Relaxed point defects in Cu2BeSnSe4 (I-4)

Each is one defect in a periodic cell, named by the atoms that it adds and removes. Nearby atoms may have rearranged, and its site needn't be the most stable one. Unless it was free, the lattice is the bulk crystal's, which may come from another functional.

One Se vacancy (Be8Cu16Se31Sn8), relaxed in r2SCAN:
63
Lattice="-11.1864 0 0 0 -11.1864 0 16.7796 16.7796 11.0156" pbc="T T T"
Be -8.318 -8.441 0.005
Cu -5.606 -5.613 0.005
Be -2.779 -2.792 0.015
Cu -11.131 -0.056 0.014
Cu -5.614 -0.03 0.037
Be -8.408 -2.752 0.05
Se -4.205 -7.17 1.229
Se 1.458 -7.121 1.211
Se -6.979 -4.043 1.237
Se -1.379 1.505 1.22
Se -1.382 -4.057 1.251
Se -4.19 -1.553 1.257
Se 1.477 -1.48 1.309
Se -7.058 1.455 1.259
Cu -0.241 3.12 2.469
Sn -2.829 -5.59 2.731
Cu 0.074 -2.8 2.7
Cu -5.633 2.728 2.676
Sn 2.801 -5.554 2.757
Cu -5.657 -2.734 2.768
Sn -2.835 0.025 2.763
Sn 2.424 0.373 3.035
Se -4.352 -4.158 4.243
Se -1.257 -1.429 4.22
Se 4.241 -1.292 4.176
Se 4.41 4.224 4.202
Se 1.247 -4.184 4.276
Se -4.39 1.402 4.261
Se -1.275 4.185 4.273
Cu 2.822 -2.749 5.445
Be 5.531 -0.06 5.453
Cu 8.313 2.811 5.466
Be -0.013 5.604 5.489
Be 5.602 5.629 5.501
Cu 8.378 8.386 5.507
Be -0.355 -0.315 5.835
Cu 3.104 3.093 5.781
Se 9.731 1.29 6.743
Se 1.362 4.319 6.735
Se 4.172 6.862 6.73
Se 6.971 9.938 6.736
Se 4.167 1.229 6.751
Se 6.98 4.354 6.757
Se 9.777 6.843 6.751
Se 1.365 9.92 6.758
Cu 2.803 5.564 8.235
Sn 5.602 8.371 8.248
Sn 5.585 2.791 8.269
Sn 11.185 2.775 8.299
Cu 8.382 5.593 8.27
Sn 11.186 8.343 8.303
Cu 2.766 11.183 8.274
Cu 8.358 11.184 8.266
Se 4.05 4.2 9.774
Se 9.639 4.199 9.771
Se 12.738 6.938 9.78
Se 7.133 6.983 9.778
Se 4.048 9.779 9.751
Se 9.638 9.791 9.751
Se 7.136 12.59 9.782
Se 12.733 12.57 9.8
Be 13.989 8.374 10.997
Cu 5.591 11.18 11.011
